Relaxed surfaces of Ti4ZnN2 (Cmcm)

Miller indices refer to the conventional cell with roughly a = 3.1 Å, b = 10.4 Å, c = 10.9 Å. A slab's termination, or an adsorbate's site, needn't be the most stable one. Unless it was free, the lattice is the bulk crystal's, which may come from another functional.

A (012) slab (20 N, 40 Ti and 10 Zn atoms), relaxed in r2SCAN with the first 28 atoms held:
70
Lattice="3.0806 0 0 0 23.3331 0 0 0 27.0055" pbc="T T F"
N 0 19.541 11.443
N 1.54 16.806 11.484
Zn 0 13.616 12.127
Ti 1.54 2.195 12.254
Ti 1.54 5.919 12.415
Ti 0 17.731 12.491
N 0 7.275 12.595
Ti 1.54 8.802 12.657
N 0 10.329 12.72
Ti 1.54 20.469 12.657
Ti 0 23.207 12.824
Ti 1.54 11.685 12.899
Ti 1.54 15.409 13.06
Zn 0 3.989 13.188
N 1.54 0.799 13.831
N 0 21.396 13.872
Zn 1.54 18.206 14.515
Ti 0 6.786 14.643
Ti 0 10.51 14.803
Ti 1.54 22.322 14.879
Ti 0 1.726 15.046
N 1.54 11.866 14.983
Ti 0 13.393 15.046
N 1.54 14.92 15.108
Ti 1.54 4.464 15.212
Ti 0 16.276 15.288
Ti 0 20 15.448
Zn 1.54 8.579 15.576
Zn 0 4.474 7.254
Ti 1.54 16.314 7.618
Ti 1.54 20.259 7.669
N 0 21.525 7.763
N 0 1.127 7.96
Ti 0 14.009 7.981
Ti 1.54 2.468 8.087
Ti 1.54 11.43 8.124
Ti 1.54 22.982 8.121
Zn 0 18.239 8.321
Ti 1.54 6.198 8.429
N 0 12.226 9.126
N 1.54 14.948 9.052
Zn 1.54 8.975 9.304
Ti 0 20.94 9.891
Ti 0 1.354 10.055
Ti 1.54 13.186 10.112
N 1.54 2.705 10.168
Ti 0 4.198 10.304
Ti 0 15.893 10.272
N 1.54 5.735 10.369
Ti 1.54 18.606 10.408
Ti 0 7.147 10.501
Ti 0 10.759 10.666
Zn 1.54 22.745 10.823
N 0 5.369 16.222
N 1.54 2.698 16.255
Zn 0 22.724 16.97
Ti 1.54 11.363 17.097
Ti 1.54 15.161 17.232
Ti 1.54 17.979 17.213
Ti 0 3.604 17.336
Ti 1.54 6.386 17.334
N 0 16.505 17.368
Ti 0 9.067 17.53
N 0 19.44 17.572
Ti 1.54 1.321 17.691
Ti 1.54 20.708 17.655
Zn 0 13.238 18.135
N 1.54 9.847 18.498
N 0 7.197 18.642
Ti 1.54 8.13 19.461
